Relaxed structures: Fm-3m Co2MnSi(111) on P-6m2 InSe(0001)

1 cell of Co2MnSi(111) on 1 of InSe(0001), with [01-1] along [11-20]; the film is strained by +2.2% and +2.2% in the plane and −2.4% along its normal. The learned potential PET-MAD placed the film on the substrate, for up to three pairs of terminations. DFT then relaxed up to 6 Å on each side of the interface, with the rest of the substrate held and the rest of the film rigid, and the same atoms of each slab alone.

The interface (8 Co, 8 In, 4 Mn, 8 Se and 4 Si atoms), relaxed in r2SCAN+rVV10:
32
Lattice="4.026 0 0 -2.013 3.4866 0 0 0 57.6" pbc="T T F"
Se 0.005 0.007 6.837
In 0.005 2.331 8.108
In 0 2.324 10.898
Se 0 0 12.166
Se 2.013 1.162 15.287
In 0 0 16.555
In 0 0 19.343
Se 2.013 1.162 20.611
Se 0 0 23.733
In 0 2.324 25
In 0 2.324 27.788
Se 0 0 29.056
Se 2.013 1.162 32.178
In 0.012 0.001 33.493
In -0.667 1.946 35.785
Se 0.881 3.325 37.743
Mn -1.206 2.181 39.07
Co 0.787 3.343 40.101
Si 0.786 1.014 40.816
Co -1.226 2.174 41.578
Mn 0.786 3.334 42.418
Co 0.783 1.007 43.186
Si -1.236 2.17 43.988
Co 0.772 3.332 44.806
Mn 0.772 1.008 45.591
Co -1.241 2.17 46.376
Si 0.772 3.332 47.161
Co 0.772 1.008 47.947
Mn -1.241 2.17 48.732
Co 0.772 3.332 49.517
Si 0.772 1.008 50.302
Co -1.241 2.17 51.088

The strained slab of Fm-3m Co2MnSi(111) alone (8 Co, 4 Mn and 4 Si atoms), relaxed in r2SCAN+rVV10:
16
Lattice="4.026 0 0 -2.013 3.4866 0 0 0 25.6" pbc="T T F"
Mn -1.472 3.059 6.723
Co 2.554 0.735 7.638
Si 0.54 1.897 8.421
Co -1.474 3.06 9.181
Mn 2.552 0.736 10.01
Co 0.539 1.898 10.795
Si -1.476 3.062 11.584
Co 2.55 0.737 12.407
Mn 0.537 1.899 13.193
Co -1.476 3.062 13.978
Si 2.55 0.737 14.763
Co 0.537 1.899 15.548
Mn -1.476 3.062 16.334
Co 2.55 0.737 17.119
Si 0.537 1.899 17.904
Co -1.476 3.062 18.689

The interface (8 Co, 8 In, 4 Mn, 8 Se and 4 Si atoms), relaxed in r2SCAN+rVV10:
32
Lattice="4.026 0 0 -2.013 3.4866 0 0 0 57.6" pbc="T T F"
Se 0.005 0.007 6.748
In 0.005 2.331 8.02
In 0 2.324 10.809
Se 0 0 12.077
Se 2.013 1.162 15.199
In 0 0 16.467
In 0 0 19.254
Se 2.013 1.162 20.523
Se 0 0 23.644
In 0 2.324 24.912
In 0 2.324 27.7
Se 0 0 28.968
Se 2.013 1.162 32.089
In 0.015 0.022 33.402
In -0.944 1.876 35.78
Se 1.041 2.922 37.499
Co 0.674 0.853 39.015
Mn 0.687 3.159 39.853
Co 2.703 1.998 40.604
Si 0.687 0.84 41.349
Co 0.684 3.169 42.207
Mn 2.697 2.007 42.968
Co 0.684 0.845 43.744
Si 0.686 3.173 44.574
Co 2.699 2.01 45.359
Mn 0.686 0.848 46.144
Co 0.686 3.173 46.929
Si 2.699 2.01 47.715
Co 0.686 0.848 48.5
Mn 0.686 3.173 49.285
Co 2.699 2.01 50.071
Si 0.686 0.848 50.856

The strained slab of Fm-3m Co2MnSi(111) alone (8 Co, 4 Mn and 4 Si atoms), relaxed in r2SCAN+rVV10:
16
Lattice="4.026 0 0 -2.013 3.4866 0 0 0 25.6" pbc="T T F"
Co -0.11 2.304 6.92
Mn 1.902 1.142 7.672
Co 1.904 3.466 8.384
Si -0.111 2.305 9.21
Co 1.901 1.143 10.049
Mn 1.901 3.468 10.782
Co -0.113 2.306 11.585
Si 1.9 1.143 12.407
Co 1.9 3.468 13.193
Mn -0.113 2.306 13.978
Co 1.9 1.143 14.763
Si 1.9 3.468 15.548
Co -0.113 2.306 16.334
Mn 1.9 1.143 17.119
Co 1.9 3.468 17.904
Si -0.113 2.306 18.689

The interface (8 Co, 8 In, 4 Mn, 8 Se and 4 Si atoms), relaxed in r2SCAN+rVV10:
32
Lattice="4.026 0 0 -2.013 3.4866 0 0 0 60.48" pbc="T T F"
Se 0.005 0.007 7.708
In 0.005 2.331 8.98
In 0 2.324 11.769
Se 0 0 13.037
Se 2.013 1.162 16.159
In 0 0 17.427
In 0 0 20.215
Se 2.013 1.162 21.483
Se 0 0 24.604
In 0 2.324 25.872
In 0 2.324 28.66
Se 0 0 29.928
Se 2.013 1.162 33.049
In 4.025 0 34.31
In 2.006 3.478 37.106
Se 2.005 1.154 38.398
Si 1.935 1.128 41.196
Co -0.074 2.288 41.852
Mn 1.937 3.452 42.409
Co 1.937 1.127 43.431
Si -0.077 2.288 44.174
Co 1.937 3.45 44.941
Mn 1.936 1.125 45.77
Co -0.078 2.287 46.559
Si 1.935 3.45 47.344
Co 1.935 1.125 48.13
Mn -0.078 2.287 48.915
Co 1.935 3.45 49.7
Si 1.935 1.125 50.485
Co -0.078 2.287 51.271
Mn 1.935 3.45 52.056
Co 1.935 1.125 52.841

The strained slab of Fm-3m Co2MnSi(111) alone (8 Co, 4 Mn and 4 Si atoms), relaxed in r2SCAN+rVV10:
16
Lattice="4.026 0 0 -2.013 3.4866 0 0 0 25.6" pbc="T T F"
Si 1.925 1.109 7.038
Co -0.086 2.27 7.695
Mn 1.927 3.433 8.256
Co 1.926 1.108 9.269
Si -0.087 2.271 10.018
Co 1.926 3.433 10.788
Mn 1.926 1.108 11.613
Co -0.087 2.27 12.407
Si 1.926 3.433 13.193
Co 1.926 1.108 13.978
Mn -0.087 2.27 14.763
Co 1.926 3.433 15.548
Si 1.926 1.108 16.334
Co -0.087 2.27 17.119
Mn 1.926 3.433 17.904
Co 1.926 1.108 18.689
